Relaxed structures from a DFT study of these cases:
- bulk wurtzite Al0.67Sc0.33N; ordered alloy with zigzag chains of the rarer cation, at +2% biaxial strain in its (0001) plane
- bulk rock-salt TiN; stress-free
- a shorted capacitor of wurtzite Al0.67Sc0.33N (0001) between Ti-ended TiN(111) electrodes; 8 cation planes thick, ordered alloy with zigzag chains of the rarer cation, at +2% biaxial strain, rock-salt TiN strained to fit the film, abrupt single-domain model

They can include metastable forms, forms that only their symmetry keeps from distorting, and reference structures, such as a clean host or a free molecule. Many lattices were held, and may come from another functional. Learned potentials proposed many of the starting structures, and made any amorphous part.

A periodic stack of film and electrode (16 Al, 36 N, 8 Sc and 16 Ti atoms), relaxed in r2SCAN+rVV10 with its third lattice vector free:
76
Lattice="5.7491 0 0 -2.8746 5.0032 0 0.1484 0.0294 29.4309" pbc="T T T"
N 3.002 1.882 1.713
N 0.131 3.131 1.711
N 5.587 0.005 2.039
Sc 2.01 0.004 2.158
Al -0.967 1.736 2.363
Al 1.908 3.278 2.364
N 4.702 1.844 4.22
N 1.828 3.172 4.221
N 2.097 0.006 4.346
Sc 5.703 0.006 4.628
Al 2.896 1.713 4.787
Al 0.022 3.303 4.788
N 2.967 1.819 6.657
N 0.092 3.198 6.658
N 5.608 0.007 6.797
Sc 1.983 0.007 7.12
Al 4.785 1.717 7.208
Al 1.91 3.3 7.207
N 4.714 1.818 9.086
N 1.84 3.2 9.086
N -0.805 5.011 9.262
Al 2.899 1.724 9.646
Al 0.025 3.294 9.646
Sc 2.815 5.01 9.569
N 2.971 1.821 11.521
N 0.096 3.197 11.521
N 2.737 5.01 11.722
Sc -0.869 5.01 12.009
Al 4.779 1.736 12.092
Al 1.905 3.282 12.094
N 4.702 1.841 13.962
N 1.827 3.176 13.963
N -0.782 5.01 14.18
Sc 2.802 5.011 14.395
Al 2.906 1.735 14.555
Al 0.03 3.281 14.555
N 2.981 1.864 16.44
N 0.105 3.151 16.441
N 2.65 5.011 16.482
Sc -0.928 5.01 16.896
Al 4.787 1.686 16.98
Al 1.914 3.331 16.974
Ti 1.982 5.001 19.445
Ti 0.49 2.541 19.48
Ti 3.353 2.481 19.481
Ti -0.931 5.007 19.67
N 3.404 0.842 20.698
N 0.491 0.861 20.697
N -0.945 3.324 20.7
N 1.94 3.346 20.693
Ti 1.941 1.69 21.923
Ti 4.816 1.681 21.915
Ti 0.512 4.18 21.925
Ti 3.369 4.181 21.925
N 0.504 2.51 23.204
N 3.375 2.509 23.208
N -0.932 5.014 23.192
N 1.942 5.012 23.209
Ti 0.513 0.839 24.478
Ti 3.372 0.834 24.48
Ti 1.937 3.34 24.472
Ti -0.932 3.356 24.479
N 1.961 1.67 25.714
N 4.807 1.681 25.661
N 0.488 4.166 25.709
N 3.379 4.212 25.687
Ti 1.931 5.02 26.844
Ti 0.496 2.479 26.856
Ti 3.393 2.578 26.863
Ti -0.922 5.018 26.943
N 4.781 1.843 28.508
N 1.909 3.224 28.479
N 2.158 0.032 29.153
Sc 5.808 0.04 29.316
Al 2.994 1.718 29.295
Al 0.114 3.347 29.292
